Relaxed structures: Ti2MnF9

In Ti2MnF9, one F atom in 27 (next to 1 Mn and 1 Ti) was replaced by O or Cl. All runs used one cell of 36 atoms, in which the atoms and the lattice relaxed.

Ti2MnF9 (P-3m1), spin-polarized, relaxed in r2SCAN:
{"group": "P-3m1", "cell": {"a": 5.58, "c": 6.827}, "sites": [["F", "3f", 0, 0.5, 0.5], ["F", "6i", 0.1718, 0.3436, 0.8168], ["Mn", "1a", 0, 0, 0], ["Ti", "2d", "1/3", "2/3", 0.6661]]}

O substituting for F (next to 1 Mn and 1 Ti) in Ti2MnF9 (P-3m1), 1 in 27, spin-polarized, relaxed in r2SCAN:
36
Lattice="5.5407 0.0011 6.8604 -2.7797 4.8077 6.8687 -2.7774 -4.8015 6.8653" pbc="T T T"
F -1.367 2.384 3.472
F -0.023 -1.644 5.574
F 1.448 0.806 5.635
F -1.465 0.851 5.681
Mn -0.013 -0.018 6.883
F -2.796 -3.164 8.128
F -1.405 -0.859 8.142
F 4.123 -0.845 8.141
F 0.007 1.666 8.1
F 1.42 -0.792 8.176
F -1.4 3.973 8.192
Ti -2.927 -1.515 9.025
Ti -0.012 3.213 9.148
Ti 2.776 -1.594 9.168
F 1.414 2.45 10.233
F -1.327 -2.484 10.282
F 1.424 -2.399 10.332
F 2.819 -0.008 10.321
F -4.123 2.332 10.267
F -1.363 2.369 10.315
F 0.026 4.797 10.322
F -2.735 -0.057 10.361
Ti -0.044 -3.192 11.419
Ti -2.746 1.58 11.449
Ti 2.773 1.608 11.438
F 1.354 0.877 12.366
F 1.311 -3.943 12.474
F -0.048 -1.648 12.451
F -4.105 0.838 12.501
F -1.428 0.845 12.502
F 2.743 3.166 12.492
Mn 2.755 -4.781 13.721
Mn 0.045 -0.016 13.769
F -1.534 -0.776 14.901
F -0.076 1.711 14.931
O 1.433 -0.796 14.959

O substituting for F (next to 1 Mn and 1 Ti) in Ti2MnF9 (P-3m1), 1 in 27, spin-polarized, relaxed in PBEsol:
36
Lattice="5.5161 0.0108 6.8483 -2.7708 4.7979 6.8662 -2.7756 -4.7845 6.8549" pbc="T T T"
F -1.364 2.394 3.459
F -0.009 -1.646 5.579
F 1.437 0.804 5.64
F -1.46 0.835 5.663
Mn -0.011 -0.006 6.874
F -2.792 -3.14 8.1
F -1.401 -0.84 8.124
F 1.419 -0.774 8.15
F 4.086 -0.819 8.104
F -0.014 1.666 8.099
F -1.407 3.953 8.153
Ti -2.918 -1.503 9.008
Ti -0.018 3.21 9.143
Ti 2.76 -1.589 9.16
F 1.418 2.441 10.23
F -1.351 -2.456 10.276
F 1.384 -2.377 10.305
F -2.736 -0.014 10.33
F 2.8 0.008 10.302
F -4.139 2.357 10.283
F -1.359 2.371 10.311
F -0.008 4.779 10.305
Ti -0.055 -3.17 11.403
Ti -2.744 1.582 11.449
Ti 2.756 1.62 11.419
F 1.311 -3.941 12.433
F 1.359 0.878 12.371
F -0.057 -1.638 12.453
F -4.09 0.821 12.498
F -1.414 0.844 12.514
F 2.743 3.165 12.471
Mn 2.725 -4.756 13.701
Mn 0.044 -0.017 13.76
F -1.534 -0.762 14.904
O 1.412 -0.768 14.925
F -0.075 1.709 14.934

Cl substituting for F (next to 1 Mn and 1 Ti) in Ti2MnF9 (P-3m1), 1 in 27, spin-polarized, relaxed in r2SCAN:
36
Lattice="5.5112 -0.089 7.0672 -2.7198 4.6975 6.9732 -2.6424 -4.7408 7.0361" pbc="T T T"
F -0.312 -1.587 5.644
F -1.372 0.964 5.73
F 1.555 0.504 5.85
Mn -2.725 4.666 7.018
Mn -0.016 -0.106 7.074
F -2.874 -3.134 8.349
F -0.209 1.554 8.275
F -1.21 4.065 8.347
F 4.239 -1.188 8.376
F 1.651 -0.587 8.385
F -0.849 -1.348 8.501
Ti 0.049 3.093 9.329
Ti 2.766 -1.661 9.41
Ti -2.459 -1.686 9.459
F 1.388 2.199 10.403
F 3.074 -0.08 10.535
F -1.438 2.415 10.492
F -1.354 -2.783 10.675
F 1.386 -2.242 10.65
F -2.309 -0.19 10.701
Ti -2.733 1.536 11.639
Ti 2.799 1.49 11.664
Ti 0.118 -3.285 11.81
F 1.361 0.599 12.399
F -3.937 0.57 12.677
F 1.553 -3.835 12.85
F -0.172 -1.71 12.781
F -1.327 1.091 12.809
F 2.532 2.983 12.765
Mn -0.012 0.01 13.937
Cl 2.101 -0.165 15.082
F -1.204 -1.049 15.257
F -0.376 1.572 15.32
F 1.332 1.998 17.494
F 1.414 -2.305 17.604
F -2.392 -0.118 17.595

Cl substituting for F (next to 1 Mn and 1 Ti) in Ti2MnF9 (P-3m1), 1 in 27, spin-polarized, relaxed in PBEsol:
36
Lattice="5.6114 -0.0791 6.9829 -2.7417 4.7638 6.876 -2.6726 -4.8024 6.9309" pbc="T T T"
F -0.158 -1.602 5.582
F -1.483 0.867 5.696
F 1.535 0.637 5.772
Mn -2.721 4.731 6.919
Mn -0.001 -0.072 6.952
F 4.261 -1.052 8.237
F 1.615 -0.722 8.242
F -0.053 1.58 8.168
F -1.26 3.981 8.21
F -2.707 -3.221 8.26
F -0.936 -1.166 8.439
Ti 0.075 3.128 9.219
Ti -2.486 -1.719 9.349
Ti 2.832 -1.669 9.271
F 1.522 2.324 10.258
F -4.035 -2.367 10.38
F 2.983 -0.085 10.419
F -1.34 2.375 10.368
F 0.183 4.675 10.426
F -1.281 -2.676 10.529
F 1.48 -2.411 10.484
F -2.5 -0.128 10.502
Ti 2.849 1.527 11.519
Ti -2.75 1.574 11.464
Ti 0.167 -3.321 11.651
F 1.336 0.805 12.316
F -4.052 0.738 12.511
F -0.008 -1.721 12.608
F -1.418 0.975 12.643
F 2.773 3.065 12.578
F 1.529 -3.975 12.739
Mn -0.012 0.008 13.729
Cl 2.025 -0.444 14.813
F -1.308 -0.93 15.018
F -0.154 1.603 15.066
F 1.466 2.156 17.239
